Relaxed crystal structures

Tl2PbHgSe4 (I-42m), relaxed in r2SCAN+rVV10:
{"group": "I-42m", "cell": {"a": 8.012, "c": 6.999}, "sites": [["Tl", "4c", 0, 0.5, 0], ["Hg", "2a", 0, 0, 0], ["Pb", "2b", 0, 0, 0.5], ["Se", "8i", 0.1802, 0.1802, 0.2565]]}

Tl2PbHgSe4 (I222), relaxed in r2SCAN+rVV10:
{"group": "I222", "cell": {"a": 7.776, "b": 7.695, "c": 7.049}, "sites": [["Hg", "2a", 0, 0, 0], ["Pb", "2b", 0.5, 0, 0], ["Tl", "2c", 0, 0, 0.5], ["Tl", "2d", 0, 0.5, 0], ["Se", "8k", 0.1842, 0.1917, 0.2542]]}

PbCdIn2Te4 (P4/mmm), relaxed in r2SCAN+rVV10:
{"group": "P4/mmm", "cell": {"a": 6.227, "c": 6.244}, "sites": [["Pb", "1a", 0, 0, 0], ["Cd", "1c", 0.5, 0.5, 0], ["In", "2e", 0, 0.5, 0.5], ["Te", "1b", 0, 0, 0.5], ["Te", "1d", 0.5, 0.5, 0.5], ["Te", "2f", 0, 0.5, 0]]}

PbCdIn2Te4 (I222), relaxed in r2SCAN+rVV10:
{"group": "I222", "cell": {"a": 8.284, "b": 8.169, "c": 7.254}, "sites": [["Cd", "2a", 0, 0, 0], ["Pb", "2b", 0.5, 0, 0], ["In", "2c", 0, 0, 0.5], ["In", "2d", 0, 0.5, 0], ["Te", "8k", 0.1854, 0.192, 0.2559]]}

PbCdIn2Te4 (R3m), relaxed in r2SCAN+rVV10:
{"group": "R3m", "cell": {"a": 4.468, "c": 45.211}, "sites": [["Cd", "3a", 0, 0, 0.6919], ["In", "3a", 0, 0, 0.4541], ["Pb", "3a", 0, 0, 0.8712], ["In", "3a", 0, 0, 0.2857], ["Te", "3a", 0, 0, -0.0009], ["Te", "3a", 0, 0, 0.754], ["Te", "3a", 0, 0, 0.1581], ["Te", "3a", 0, 0, 0.5774]]}
